Relaxed structures from a DFT study of an O vacancy holding one H in amorphous In-Ga-Zn oxide (In:Ga:Zn = 3:2:1)

They can include metastable forms and reference structures, such as a clean host or a free molecule. Learned potentials proposed many of the starting structures, and made any amorphous part.

A periodic cell (Ga24HIn36O101Zn12, charge +1), relaxed in HSE06:
174
Lattice="13.0773 0 0 0 13.0773 0 0 0 13.0773" pbc="T T T"
In 1.636 0.703 0.006
O 7.327 1.142 0.058
In 1.176 4.129 0.199
O 5.357 6.733 0.504
O 0.93 10.49 0.472
In 10.661 9.52 0.622
Ga 11.909 1.199 0.79
O 2.796 5.392 0.811
O 12.468 8.201 0.799
O 3.152 12.51 0.799
In 8.902 5.125 0.945
Ga 1.367 8.724 0.877
In 8.741 12.866 0.863
O 3.338 9.05 1.009
O 2.081 2.438 1.125
O 7.848 11.075 1.381
O 0.175 0.083 1.526
O 4.979 1.434 1.525
In 6.769 2.569 1.578
Zn 7.806 8.476 1.554
O 5.223 4.077 1.836
O 0.24 4.833 2.019
O 11.421 2.437 2.1
O 10.381 5.839 2.167
O 7.83 6.595 2.173
In 12.243 6.599 2.158
O 11.144 10.844 2.181
O 8.513 3.571 2.309
Zn 4.325 12.824 2.325
In 3.614 2.804 2.438
O 6.16 9.261 2.373
In 5.903 5.952 2.478
O 1.454 7.397 2.462
O 9.595 8.678 2.52
In 0.154 11.06 2.463
O 9.198 0.635 2.63
Ga 2.738 5.836 2.566
Ga 4.381 8.747 2.556
Ga 9.745 2.345 2.867
Zn 1.202 0.773 3.065
Ga 12.64 3.493 3.064
O 4.16 6.952 3.104
H 1.617 7.978 3.22
Ga 6.912 10.851 3.172
O 5.935 12.446 3.291
O 3.145 0.879 3.519
Ga 10.134 10.118 3.581
O 6.707 2.253 3.765
O 0.824 2.445 3.791
O 2.945 4.395 3.756
In 9.391 6.892 3.773
O 3.684 9.594 4.044
O 8.652 11.11 4.04
O 11.799 7.049 4.162
O 0.717 12.351 4.303
O 6.297 5.181 4.415
Zn 9.275 13.031 4.433
Ga 6.302 0.678 4.571
O 11.805 3.913 4.607
Zn 2.057 10.673 4.594
O 9.451 2.318 4.676
In 7.832 3.782 4.765
Zn 12.736 8.507 5.003
O 11.188 9.714 5.022
O 6.314 10.421 5.02
Zn 1.776 3.441 5.099
O 9.308 5.355 5.208
Ga 3.286 0.498 5.311
O 8.679 8.211 5.456
Ga 4.891 9.405 5.477
O 10.869 12.991 5.504
In 4.781 5.812 5.632
O 7.684 0.063 5.709
O 5.675 7.724 5.717
Ga 12.695 12.773 5.662
O 4.959 1.063 5.77
In 11.669 5.563 5.776
O 1.079 9.485 5.861
O 3.039 11.879 5.867
In 11.037 2.37 5.961
O 2.939 6.553 6.003
Zn 7.806 11.049 5.981
O 2.473 1.841 6.358
O 12.763 1.36 6.515
O 0.14 6.731 6.59
Ga 7.255 7.949 6.609
In 10.199 8.944 6.71
O 0.961 3.873 6.828
Zn 2.469 8.227 6.771
O 7.953 3.377 6.903
O 3.904 9.545 7.045
Zn 1.698 5.607 7.111
O 4.827 4.396 7.228
O 9.308 10.831 7.2
O 12.65 11.752 7.202
O 10.952 3.966 7.286
O 10.719 6.932 7.283
In 9.284 5.255 7.442
In 7.904 1.208 7.459
Ga 0.964 2.17 7.525
In 4.196 2.212 7.527
Ga 0.495 10.165 7.544
Ga 3.523 11.376 7.589
O 9.977 1.293 7.706
O 7.629 6.462 7.692
In 10.703 12.385 7.677
O 7.081 9.321 7.843
O 11.921 9.24 8.007
Zn 6.517 3.733 8.094
Ga 12.499 7.428 8.151
O 6.061 1.671 8.286
O 1.279 8.495 8.375
O 3.666 0.206 8.452
O 1.902 11.068 8.555
O 4.998 11.214 8.731
O 7.547 12.649 8.903
O 2.181 5.776 8.963
O 5.247 7.2 9.048
Ga 5.547 12.97 9.066
O 0.887 1.471 9.246
In 10.367 2.741 9.226
In 8.328 10.627 9.154
O 3.604 3.188 9.259
In 4.174 5.278 9.251
In 5.424 9.265 9.29
Ga 6.902 6.519 9.394
O 9.587 4.752 9.533
O 10.444 11.627 9.614
O 6.417 4.727 9.716
O 12.509 6.531 9.753
O 9.578 9.018 9.79
Zn 11.302 9.862 9.906
In 2.044 12.832 9.869
O 8.415 2.424 10.085
O 12.2 3.515 10.103
In 0.836 4.845 10.138
In 2.065 9.303 10.107
O 11.078 1.051 10.426
O 6.99 9.838 10.599
O 5.75 0.352 10.804
Ga 12.752 1.752 10.782
O 13.057 9.492 10.757
O 7.896 6.683 10.9
In 7.724 0.77 10.979
Ga 3.351 2.651 10.963
In 11.057 5.286 11.01
O 3.958 9.014 10.982
In 8.038 4.283 11.07
Ga 9.072 8.03 11.234
O 2.17 11.088 11.232
O 4.021 5.629 11.294
Ga 10.586 12.5 11.347
O 2.989 0.861 11.43
O 1.792 3.511 11.373
O 0.35 12.864 11.412
In 12.773 7.559 11.73
O 10.687 7.283 11.813
O 8.679 12.15 11.754
Ga 0.212 11.035 11.916
O 4.732 2.786 12.126
O 13.002 5.455 12.074
O 11.366 10.894 12.153
O 9.761 4.409 12.311
O 1.709 7.933 12.281
In 3.765 7.351 12.392
In 7.21 10.643 12.461
O 12.964 2.115 12.638
In 4.951 0.648 12.663
In 5.059 4.708 12.839
In 3.531 10.743 12.756
O 8.727 8.994 12.854
O 5.402 11.539 12.854
O 7.153 4.276 12.993
O 10.558 0.336 13.067

A periodic cell (Ga24HIn36O101Zn12, charge +1), relaxed in r2SCAN:
174
Lattice="13.0773 0 0 0 13.0773 0 0 0 13.0773" pbc="T T T"
O 7.268 1.139 0.106
In 1.169 4.131 0.253
O 5.344 6.827 0.456
In 10.568 9.526 0.631
Ga 11.837 1.395 0.695
O 12.329 8.314 0.664
O 0.826 10.564 0.694
O 3.228 12.599 0.71
Ga 1.371 8.767 0.843
In 8.951 5.114 0.906
In 8.717 12.838 0.88
O 3.345 9.153 0.962
O 2.084 2.362 1.203
O 2.785 5.08 1.338
O 7.894 10.992 1.379
O 0.149 0.31 1.476
Zn 7.782 8.507 1.552
O 4.883 1.585 1.652
In 6.785 2.548 1.696
O 5.448 4.21 1.745
O 0.017 4.81 1.868
O 10.403 5.912 2.103
O 7.831 6.623 2.112
In 12.29 6.713 2.122
O 11.424 2.433 2.155
O 10.979 10.903 2.216
In 12.892 11.514 2.25
In 3.655 3.274 2.32
O 8.552 3.58 2.337
O 1.23 7.625 2.263
O 6.117 9.26 2.392
Zn 4.319 12.902 2.356
In 5.872 6.097 2.492
O 9.58 8.691 2.512
O 9.164 0.618 2.646
Ga 4.307 8.816 2.554
Zn 1.441 1.157 2.761
Ga 2.386 6.184 2.791
Ga 9.752 2.322 2.913
Ga 12.646 3.556 3.082
O 4.074 7.036 3.09
Ga 6.888 10.842 3.18
O 6.015 12.497 3.2
O 2.909 0.296 3.572
In 9.392 6.856 3.737
Ga 10.087 10.067 3.661
O 6.724 2.244 3.848
O 0.964 2.64 3.773
H 1.558 5.73 4.033
O 3.649 9.683 4.057
O 8.604 11.063 4.093
O 0.554 11.792 4.145
O 11.76 6.996 4.171
O 3.583 4.059 4.271
O 6.441 5.293 4.391
Zn 9.22 12.992 4.45
Ga 6.3 0.64 4.596
O 11.711 3.837 4.581
O 9.429 2.225 4.719
Zn 2.103 10.639 4.73
In 7.861 3.79 4.774
O 11.24 9.641 5.018
O 6.221 10.47 5.017
Zn 12.797 8.322 5.085
Zn 1.993 3.471 5.159
O 9.356 5.33 5.217
Ga 3.226 0.415 5.335
O 8.662 8.183 5.402
O 10.878 12.838 5.426
In 4.7 5.575 5.475
Ga 4.87 9.352 5.484
Ga 12.694 12.552 5.534
O 5.61 7.662 5.657
O 7.669 0.008 5.752
O 4.917 0.92 5.767
In 11.674 5.489 5.762
In 11.085 2.266 5.927
O 1.113 9.375 5.884
Zn 7.731 10.973 6.039
O 2.786 11.889 6.056
O 3.028 6.494 6.194
O 12.861 1.209 6.274
O 2.478 1.798 6.371
Ga 7.207 7.876 6.521
O 0.136 6.699 6.583
In 10.186 8.884 6.694
O 0.884 3.814 6.787
O 7.988 3.362 6.932
Zn 2.529 8.156 6.881
Zn 1.673 5.521 7.084
O 3.927 9.543 7.103
O 4.871 4.328 7.228
O 9.319 10.793 7.191
O 12.71 11.688 7.172
O 10.965 3.877 7.278
O 10.718 6.884 7.295
Ga 0.924 2.083 7.428
In 9.284 5.222 7.429
In 7.946 1.188 7.482
In 4.201 2.216 7.492
Ga 0.526 10.098 7.553
In 10.748 12.312 7.643
O 10.05 1.223 7.659
O 7.623 6.453 7.675
O 7.081 9.328 7.714
Ga 3.518 11.392 7.665
O 11.922 9.203 7.997
Zn 6.54 3.703 8.116
Ga 12.481 7.38 8.153
O 6.061 1.647 8.258
O 1.277 8.469 8.422
O 3.644 0.212 8.49
O 1.908 11.02 8.659
O 5.062 11.263 8.701
O 2.18 5.789 8.934
O 7.582 12.661 8.957
O 5.232 7.206 9.079
In 8.337 10.625 9.136
Ga 5.538 13.02 9.091
O 0.802 1.425 9.169
In 10.402 2.736 9.159
In 4.172 5.283 9.202
In 5.424 9.277 9.161
O 3.592 3.196 9.252
Ga 6.89 6.505 9.372
O 9.623 4.75 9.512
O 10.483 11.617 9.628
O 6.391 4.715 9.726
O 12.521 6.522 9.762
O 9.584 8.998 9.757
Zn 11.306 9.841 9.852
In 2.001 12.843 9.859
O 8.414 2.397 9.979
O 12.247 3.53 10.07
In 0.901 4.857 10.173
In 2.017 9.314 10.177
O 11.059 1.078 10.425
O 6.982 9.808 10.537
Ga 12.742 1.775 10.739
O 5.729 0.437 10.827
O 12.989 9.551 10.802
O 7.879 6.65 10.882
O 4.004 9.159 10.939
In 7.732 0.776 10.979
Ga 3.407 2.678 10.963
In 8.117 4.268 11.008
In 11.114 5.23 11.022
Ga 9.072 7.983 11.188
O 3.968 5.665 11.309
O 3.001 0.887 11.36
O 1.856 3.529 11.44
O 2.075 11.091 11.375
Ga 10.59 12.53 11.353
O 0.319 12.913 11.427
In 12.726 7.584 11.723
O 10.643 7.195 11.771
O 8.691 12.15 11.77
Ga 0.182 11.066 11.994
O 0.002 5.498 12.08
O 4.737 2.84 12.184
O 1.73 8.037 12.196
O 9.852 4.271 12.305
In 3.856 7.496 12.277
O 11.368 11.011 12.284
In 7.246 10.601 12.417
O 12.968 2.22 12.584
In 5.228 4.802 12.745
In 3.65 10.811 12.701
In 5.001 0.727 12.751
O 8.7 8.962 12.801
O 7.256 4.312 12.896
O 5.509 11.595 12.864
In 1.664 0.746 12.979
O 10.511 0.433 13.058

A periodic cell (Ga24HIn36O101Zn12, charge +1), relaxed in HSE06:
174
Lattice="13.0773 0 0 0 13.0773 0 0 0 13.0773" pbc="T T T"
O 7.26 1.157 0.12
In 1.159 4.134 0.255
O 5.312 6.818 0.451
In 10.576 9.525 0.629
Ga 11.848 1.391 0.7
O 12.306 8.294 0.659
O 0.802 10.551 0.701
O 3.237 12.612 0.695
Ga 1.382 8.768 0.839
In 8.947 5.108 0.908
In 8.716 12.872 0.874
O 3.341 9.181 0.966
O 2.082 2.364 1.197
O 2.759 5.076 1.345
O 7.89 11.037 1.362
O 0.158 0.301 1.475
Zn 7.779 8.491 1.548
O 4.874 1.594 1.658
In 6.77 2.545 1.715
O 5.448 4.208 1.725
O 13.062 4.801 1.853
O 10.382 5.938 2.094
O 7.811 6.613 2.123
In 12.28 6.706 2.117
O 11.429 2.425 2.16
O 1.217 7.622 2.247
O 11.007 10.864 2.222
In 3.647 3.296 2.298
O 8.552 3.558 2.298
In 12.896 11.518 2.255
O 6.12 9.286 2.365
Zn 4.309 12.919 2.365
In 5.86 6.08 2.491
O 9.562 8.69 2.515
Ga 4.316 8.827 2.544
O 9.186 0.615 2.645
Zn 1.456 1.157 2.757
Ga 2.388 6.202 2.783
Ga 9.752 2.322 2.906
Ga 12.644 3.554 3.085
O 4.08 7.046 3.062
Ga 6.892 10.852 3.171
O 6.005 12.497 3.216
O 2.894 0.262 3.587
In 9.383 6.86 3.732
Ga 10.085 10.056 3.657
O 6.759 2.237 3.849
O 0.962 2.638 3.76
H 1.555 5.748 4.026
O 3.66 9.677 4.055
O 8.611 11.064 4.077
O 11.758 6.992 4.16
O 0.532 11.78 4.153
O 3.58 4.056 4.252
O 6.412 5.26 4.386
Zn 9.231 12.992 4.446
Ga 6.303 0.644 4.599
O 11.743 3.846 4.603
O 9.451 2.251 4.711
Zn 2.112 10.638 4.749
In 7.858 3.79 4.789
O 11.223 9.62 5.02
O 6.241 10.447 5.008
Zn 1.998 3.449 5.15
Zn 12.789 8.322 5.086
O 9.345 5.333 5.206
Ga 3.238 0.406 5.343
O 8.663 8.176 5.416
O 10.868 12.826 5.447
In 4.688 5.555 5.483
Ga 4.88 9.343 5.479
Ga 12.68 12.545 5.542
O 7.675 0.016 5.749
In 11.655 5.507 5.748
O 5.614 7.652 5.662
O 4.919 0.94 5.756
In 11.085 2.283 5.935
O 1.108 9.373 5.89
Zn 7.748 10.979 6.016
O 2.808 11.885 6.066
O 3.03 6.482 6.203
O 12.844 1.206 6.279
O 2.487 1.776 6.385
Ga 7.204 7.872 6.529
O 0.118 6.687 6.59
In 10.181 8.883 6.695
O 0.92 3.795 6.792
O 7.984 3.356 6.93
Zn 2.536 8.155 6.884
Zn 1.661 5.521 7.098
O 3.93 9.544 7.086
O 4.861 4.313 7.23
O 9.316 10.785 7.198
O 12.695 11.676 7.175
O 10.954 3.878 7.279
O 10.709 6.885 7.288
Ga 0.926 2.069 7.423
In 9.285 5.216 7.428
In 7.944 1.179 7.48
In 4.197 2.2 7.514
Ga 0.523 10.091 7.557
In 10.739 12.311 7.645
O 10.04 1.222 7.668
O 7.633 6.443 7.67
O 7.079 9.306 7.742
Ga 3.518 11.374 7.677
O 11.92 9.191 7.999
Zn 6.529 3.689 8.114
O 6.065 1.63 8.248
Ga 12.465 7.373 8.152
O 1.286 8.48 8.431
O 3.654 0.2 8.504
O 1.903 11.03 8.668
O 5.05 11.246 8.725
O 2.183 5.753 8.946
O 7.572 12.655 8.956
O 5.24 7.203 9.083
In 8.326 10.622 9.129
Ga 5.541 13.004 9.103
O 0.808 1.421 9.169
In 10.399 2.732 9.167
In 4.175 5.279 9.202
In 5.437 9.271 9.19
O 3.633 3.192 9.271
Ga 6.896 6.501 9.361
O 9.633 4.742 9.506
O 10.486 11.632 9.623
O 6.413 4.715 9.718
O 12.529 6.52 9.759
O 9.577 9.028 9.771
Zn 11.306 9.856 9.853
In 2.006 12.847 9.865
O 8.429 2.403 10.012
O 12.245 3.529 10.071
In 0.892 4.856 10.182
In 2.013 9.327 10.179
O 11.068 1.08 10.428
O 6.985 9.835 10.552
Ga 12.745 1.775 10.734
O 5.729 0.462 10.829
O 12.993 9.547 10.813
O 7.89 6.67 10.859
O 3.99 9.138 10.931
In 7.721 0.791 10.979
Ga 3.404 2.689 10.977
In 8.132 4.287 11.001
In 11.115 5.243 11.01
Ga 9.075 7.997 11.188
O 3.996 5.664 11.299
O 2.988 0.901 11.358
O 1.86 3.552 11.45
O 2.084 11.081 11.386
Ga 10.588 12.535 11.353
O 0.337 12.903 11.431
O 10.655 7.209 11.731
In 12.729 7.583 11.727
O 8.688 12.188 11.77
Ga 0.182 11.063 12
O 13.075 5.501 12.071
O 4.726 2.844 12.203
O 1.733 8.029 12.204
O 9.852 4.313 12.299
In 3.852 7.486 12.255
O 11.365 11.011 12.277
In 7.259 10.63 12.42
O 12.976 2.205 12.579
In 5.248 4.805 12.727
In 3.653 10.82 12.704
In 5.003 0.736 12.754
O 8.71 8.974 12.806
O 5.504 11.602 12.828
O 7.265 4.356 12.87
In 1.667 0.75 12.976
O 10.519 0.432 13.065
